Relaxed structures from a DFT study of these cases:
- bulk wurtzite Al0.86Sc0.14N; ordered alloy with zigzag chains of the rarer cation, stress-free
- bulk bcc Mo; stress-free
- a shorted capacitor of wurtzite Al0.86Sc0.14N (0001) between Mo(111) electrodes; 8 cation planes thick, ordered alloy with zigzag chains of the rarer cation, bcc Mo strained to fit the film, abrupt single-domain model

They can include metastable forms, forms that only their symmetry keeps from distorting, and reference structures, such as a clean host or a free molecule. Many lattices were held, and may come from another functional. Learned potentials proposed many of the starting structures, and made any amorphous part.

A periodic stack of film and electrode (48 Al, 36 Mo, 56 N and 8 Sc atoms), relaxed in r2SCAN+rVV10 with its third lattice vector free:
148
Lattice="8.3742 0 0 -4.2013 7.2682 0 -4.1759 0.0074 29.3826" pbc="T T T"
Al 5.282 1.138 0.003
Al -0.697 3.039 0.004
Al 4.914 4.092 0.002
N 2.451 2.277 1.817
N -1.057 6.086 1.819
N 5.319 1.083 1.88
N -0.634 3.05 1.881
N 4.868 4.15 1.88
N 1.781 5.175 1.877
N -4.355 7.221 1.992
Sc 1.857 0.358 2.313
Al 1.158 3.488 2.424
Al 3.554 5.443 2.43
Al 0.651 6.564 2.426
Al 7.092 1.387 2.473
Al 4.196 2.483 2.471
Al -1.746 4.469 2.465
N -1.331 1.495 4.348
N 1.136 3.437 4.331
N 3.533 5.34 4.319
N 0.65 6.566 4.333
N 4.187 2.432 4.352
N -1.789 4.522 4.352
N 1.943 0.373 4.487
Al 5.322 1.045 4.932
Al 2.415 2.156 4.922
Al -0.633 3.131 4.932
Al 4.809 4.117 4.93
Al 1.765 5.133 4.916
Al -1.114 6.196 4.922
Sc -4.258 7.236 4.862
N 5.323 1.042 6.833
N 2.447 2.268 6.805
N -0.602 3.081 6.831
N 4.834 4.165 6.83
N 1.785 5.174 6.818
N -1.057 6.092 6.803
N -4.345 7.227 7.006
Sc 1.873 0.359 7.308
Al -1.283 1.414 7.418
Al 4.206 2.47 7.415
Al 1.169 3.49 7.413
Al -1.761 4.471 7.411
Al 3.549 5.443 7.421
Al 0.65 6.553 7.413
N -1.335 1.515 9.3
N 4.191 2.428 9.311
N 1.144 3.439 9.321
N -1.798 4.528 9.313
N 3.525 5.339 9.309
N 0.649 6.557 9.323
N 1.959 0.377 9.411
Sc -4.237 7.256 9.779
Al 5.329 1.048 9.894
Al 2.423 2.134 9.89
Al -0.64 3.143 9.896
Al -3.565 4.111 9.895
Al 1.766 5.133 9.91
Al -1.134 6.208 9.893
N 5.328 1.044 11.804
N 2.436 2.213 11.773
N -0.61 3.092 11.802
N -3.543 4.151 11.803
N 1.778 5.172 11.824
N -1.106 6.124 11.777
N -4.314 7.242 11.887
Al -4.796 5.484 12.347
Sc 1.838 0.352 12.432
Al -1.258 1.391 12.362
Al 4.186 2.459 12.384
Al 1.173 3.452 12.359
Al -1.765 4.485 12.386
Al 0.61 6.566 12.363
N -1.299 1.466 14.239
N -4.802 5.4 14.217
N 4.146 2.421 14.294
N 1.159 3.39 14.265
N -1.788 4.548 14.302
N 0.593 6.572 14.269
N 1.908 0.36 14.633
Al 1.778 5.133 14.67
Al 5.341 1.062 14.807
Al -0.648 3.12 14.814
Al -3.574 4.116 14.828
Al 2.408 2.141 15.016
Al -1.125 6.195 15.018
Sc -4.294 7.231 15.028
N 1.807 5.165 16.498
N -2.958 1.05 16.684
N -0.638 3.093 16.69
N -3.566 4.108 16.706
N 2.398 2.303 16.998
N -0.98 6.103 17.004
Al 1.031 3.663 17.226
Al 0.883 6.581 17.199
N -4.41 7.095 17.196
Al -4.923 5.202 17.334
Al -1.268 1.492 17.52
Al 4.312 2.395 17.46
Al -1.847 4.398 17.464
Sc 1.831 0.349 17.687
Mo 2.089 2.743 19.346
Mo -0.46 6.216 19.333
Mo -4.564 6.686 19.371
Mo -2.385 2.773 19.725
Mo 1.806 5.208 20.065
Mo 3.918 1.446 20.297
Mo -0.197 1.652 20.294
Mo -2.48 5.246 20.284
Mo 1.813 0.354 21.238
Mo -4.51 4.045 21.248
Mo -0.233 4.011 21.245
Mo -2.392 0.308 21.271
Mo -2.372 2.797 22.264
Mo 1.829 2.801 22.257
Mo -4.491 6.415 22.264
Mo -0.301 6.396 22.262
Mo -0.27 1.575 23.205
Mo 3.901 1.572 23.225
Mo -2.383 5.213 23.215
Mo 1.798 5.21 23.202
Mo -2.379 0.368 24.181
Mo 1.806 0.406 24.212
Mo -4.495 3.971 24.193
Mo -0.241 3.99 24.19
Mo -2.36 2.733 25.181
Mo 1.81 2.794 25.227
Mo -4.538 6.434 25.173
Mo -0.26 6.468 25.218
Mo -2.388 5.201 25.897
Mo -0.251 1.624 26.219
Mo -6.553 5.187 26.239
Mo -4.509 1.581 26.255
Mo 1.728 0.181 26.983
Mo -2.316 0.385 26.997
Mo -4.289 4.046 26.978
Mo -0.435 4.144 26.991
N 2.845 1.434 28.622
N -0.03 2.476 28.647
N -5.902 4.537 28.674
N -3.154 3.487 28.831
N -0.637 5.216 28.835
N -3.434 6.654 28.839
N -2.224 0.388 29
Sc -0.112 7.157 29.2
Al -1.794 2.246 29.299
Al -5.213 6.192 29.302
Al -2.426 5.142 29.357
